Relaxed surfaces of Zr2PbO2 (I4/mmm)

Miller indices refer to the conventional cell with roughly a = 3.7 Å, c = 12.2 Å. A slab's termination, or an adsorbate's site, needn't be the most stable one. Unless it was free, the lattice is the bulk crystal's, which may come from another functional.

A (103) slab (12 O, 6 Pb and 12 Zr atoms), relaxed in r2SCAN:
30
Lattice="3.6915 0 0 -1.8457 8.1541 0 0 0 29.904" pbc="T T F"
O 1.846 2.168 7.531
Pb 1.846 5.752 7.846
Zr 0 3.06 8.238
Zr 1.846 0.187 8.295
O 0 0.964 8.877
O 0 7.947 10.309
Pb 1.846 3.239 10.811
Zr 0 5.812 10.752
Zr 0 0.66 11.129
O 1.846 6.634 11.56
O 0 5.345 12.888
Zr 0 3.253 13.488
Pb 1.846 0.645 13.649
Zr 1.846 6.177 13.67
O 1.846 4.074 14.255
O 0 2.841 15.649
Zr 0 0.738 16.234
Pb 0 6.27 16.255
Zr 1.846 3.662 16.416
O 1.846 1.57 17.016
O 0 0.281 18.344
Zr 1.846 6.255 18.775
Pb 0 3.676 19.093
Zr 1.846 1.103 19.152
O 0 7.122 19.595
O 1.846 5.951 21.027
Zr 0 6.728 21.609
Zr 1.846 3.855 21.666
Pb 0 1.163 22.058
O 0 4.747 22.373

A (001) slab (12 O, 6 Pb and 12 Zr atoms), relaxed in r2SCAN:
30
Lattice="3.6915 0 0 0 7.3829 0 0 0 32.9572" pbc="T T F"
Pb 0 7.379 7.481
O 1.846 3.689 8.376
Zr 1.846 2.001 9.351
Zr 1.846 5.376 9.353
O 0 2.006 10.416
O 0 5.371 10.417
O 1.846 7.381 10.569
Zr 0 7.382 11.483
Zr 0 3.686 11.752
Pb 1.846 1.848 13.472
Pb 1.846 5.531 13.462
Zr 0 7.365 15.278
Zr 0 3.712 15.38
O 0 1.834 16.477
O 1.846 3.703 16.48
O 0 5.551 16.491
O 1.846 7.369 16.466
Zr 1.846 1.825 17.577
Zr 1.846 5.556 17.68
Pb 0 0.007 19.495
Pb 0 3.689 19.485
Zr 1.846 1.851 21.205
Zr 1.846 5.538 21.474
O 0 5.54 22.388
O 1.846 0.166 22.54
O 1.846 3.532 22.541
Zr 0 0.161 23.604
Zr 0 3.537 23.606
O 0 1.849 24.581
Pb 1.846 5.541 25.476

A (105) slab (24 O, 12 Pb and 24 Zr atoms), relaxed in r2SCAN:
60
Lattice="7.3829 0 0 -1.8457 10.9999 0 0 0 27.0526" pbc="T T F"
O 3.701 2.123 7.302
Pb 0.002 0.032 7.622
O 1.933 4.687 8.007
O 5.452 4.723 8.014
Zr 2.052 2.635 8.243
Zr 5.33 2.678 8.253
Zr 0.015 5.292 8.846
O 0.007 3.184 8.937
Zr 3.663 5.428 8.992
Pb 5.577 8.025 9.172
Pb 1.814 8.016 9.252
O 1.947 1.683 10.065
O 5.444 1.695 10.062
Zr -0.088 10.521 10.196
Zr 3.794 10.54 10.177
O 3.698 0.072 10.939
Zr 0.007 2.36 10.993
Zr 3.693 2.368 11.128
O 0.001 0.172 11.212
Pb 1.842 4.875 11.447
Pb 5.562 4.936 11.399
Zr 0.012 7.401 12.057
Zr 3.684 7.402 12.053
O 3.721 9.546 12.085
O -0.029 9.553 12.118
Zr 1.852 10.168 12.936
O 5.535 7.964 13.02
O 1.848 7.998 13.057
Zr 5.532 10.165 13.157
Pb 1.876 1.695 13.535
Pb 5.507 1.723 13.518
Zr 0.005 4.252 13.895
O 3.689 6.419 13.996
O 0.003 6.454 14.033
Zr 3.685 4.249 14.117
O 5.566 4.864 14.934
O 1.816 4.871 14.967
Zr 1.853 7.015 15
Zr 5.525 7.016 14.995
Pb 3.695 9.542 15.605
Pb -0.025 9.481 15.653
O -0.001 3.245 15.841
Zr 3.69 1.049 15.925
Zr -0.007 1.057 16.059
O 3.685 3.346 16.114
Zr 1.743 3.878 16.876
Zr 5.626 3.896 16.857
O 1.939 1.722 16.99
O 5.436 1.735 16.987
Pb 3.723 6.401 17.801
Pb -0.04 6.392 17.88
O -0.007 0.233 18.115
Zr 1.874 8.989 18.06
Zr 5.522 9.125 18.206
Zr 2.053 0.74 18.799
Zr 5.331 0.783 18.81
O 0.085 9.694 19.039
O 3.604 9.73 19.045
Pb -0.002 3.385 19.431
O 3.682 1.294 19.751

A (102) slab (28 O, 14 Pb and 28 Zr atoms), relaxed in r2SCAN:
70
Lattice="7.3829 0 0 0 14.065 0 0 0 25.997" pbc="T T F"
O 1.843 2.208 7.546
O 5.533 2.522 7.498
Pb 1.84 5.677 7.842
Zr 3.657 3.203 8.141
Zr 0.023 3.205 8.161
Zr 1.842 0.453 8.706
Zr 5.535 0.461 8.741
Pb 3.715 12.044 8.719
Pb 7.35 12.044 8.704
O 3.699 1.369 9.092
O 7.369 1.36 9.089
O 0.009 8.659 9.15
O 3.68 8.663 9.15
Zr 5.538 9.6 9.747
Zr 1.842 9.665 9.688
Zr 0.067 6.831 10.112
Zr 3.621 6.834 10.101
Pb 5.534 4.22 10.447
Pb 1.833 4.13 10.588
O 5.536 7.547 10.553
O 1.844 0.667 10.746
O 1.844 7.723 10.746
O 5.535 0.69 10.777
Zr 3.699 1.716 11.347
Zr 7.373 1.694 11.368
Zr 1.849 12.744 11.637
Zr 5.534 12.718 11.617
O 3.684 6.731 12.238
Pb 3.722 10.207 12.168
Pb 7.351 10.205 12.166
O 0.008 13.634 12.185
O 3.682 13.695 12.208
O 0.005 6.732 12.256
Zr 5.543 7.693 12.847
Zr 1.836 7.694 12.941
Zr 3.702 4.684 13.056
Zr 7.378 4.685 13.15
O 5.532 5.646 13.742
Pb 1.815 2.171 13.829
Pb 5.569 2.173 13.831
O 1.854 5.647 13.759
O 1.855 12.747 13.789
O 5.529 12.809 13.812
Zr 0.003 13.725 14.38
Zr 3.689 13.698 14.36
Zr 5.547 10.683 14.629
Zr 1.839 10.662 14.65
O 0.002 11.688 15.22
O 3.693 4.655 15.251
O 3.694 11.711 15.251
O 0.001 4.831 15.444
Pb 3.705 8.248 15.409
Pb 0.003 8.157 15.55
Zr 1.916 5.544 15.896
Zr 5.47 5.547 15.885
Zr 7.382 2.778 16.25
Zr 3.696 2.713 16.309
O 1.857 3.715 16.847
O 5.528 3.719 16.847
O 1.838 11.009 16.905
O 5.551 11.018 16.908
Pb 1.822 0.334 17.278
Pb 5.57 0.334 17.293
Zr 0.003 11.917 17.256
Zr 3.695 11.925 17.291
Zr 5.514 9.172 17.836
Zr 1.88 9.175 17.856
Pb 3.697 6.701 18.155
O 0.004 9.855 18.5
O 3.695 10.17 18.451
